Relaxed point defects in GaInAs2 (P-4m2)

Each is one defect in a periodic cell, named by the atoms that it adds and removes. Nearby atoms may have rearranged, and its site needn't be the most stable one. Unless it was free, the lattice is the bulk crystal's, which may come from another functional.

One In vacancy (As32Ga16In15), relaxed in r2SCAN+rVV10:
63
Lattice="0 0 11.796 -8.2708 -8.2708 -5.898 8.2708 -8.2708 5.898" pbc="T T T"
In -6.186 -10.321 -2.997
As -6.117 -8.168 -1.411
As -2.125 -12.396 -1.345
As -2.02 -8.297 -1.35
As -2.02 -4.107 -1.35
Ga -4.073 -8.249 0.034
Ga -4.073 -4.155 0.034
Ga -0.214 -12.465 0.249
As -4.167 -10.319 1.38
As -0.049 -10.279 1.41
As -4.15 -6.202 1.417
As -0.001 -6.202 1.372
As -0.049 -2.125 1.41
In -1.36 -14.473 2.144
In 2.085 -10.354 2.901
In 2.087 -6.202 2.94
As 1.933 -14.473 2.977
In -6.243 -10.261 2.997
In -2.108 -10.331 3.031
In -2.065 -6.202 2.986
As -1.98 -12.616 4.291
As 2.154 -12.507 4.487
As 2.019 -8.298 4.533
As 2.019 -4.106 4.533
As 6.146 -8.279 4.553
As -2.164 -8.239 4.626
As -2.164 -4.165 4.626
As -6.381 -8.224 4.699
Ga -0.034 -16.483 5.798
Ga -4.029 -12.471 5.77
Ga -0.034 -12.463 5.798
Ga -0.042 -8.279 5.911
Ga 4.073 -8.254 5.902
Ga -0.042 -4.125 5.911
Ga 4.073 -4.15 5.902
Ga -4.265 -8.269 5.974
Ga 8.057 -8.209 6.147
As 0.009 -14.473 7.248
As -4.108 -10.402 7.202
As 0.017 -10.395 7.205
As 0.017 -2.009 7.205
As 4.104 -10.356 7.278
As 0.025 -6.202 7.268
As 4.278 -6.202 7.254
As -4.259 -6.202 7.452
In -2.05 -10.357 8.815
In 2.17 -6.202 8.817
In 2.026 -14.473 8.925
In 2.028 -10.414 8.895
In 6.162 -10.344 8.929
In -2.037 -6.202 8.901
As 6.291 -8.059 10.189
As 2.1 -8.276 10.413
As 2.1 -4.128 10.413
As 1.889 -12.451 10.597
Ga 4.242 -8.204 11.668
Ga 0.049 -8.258 11.798
Ga 0.049 -4.147 11.798
Ga 4.006 -12.406 11.872
As 4.163 -10.272 13.1
As 4.153 -6.202 13.116
In 6.221 -10.318 14.713
In 6.196 -6.202 14.749
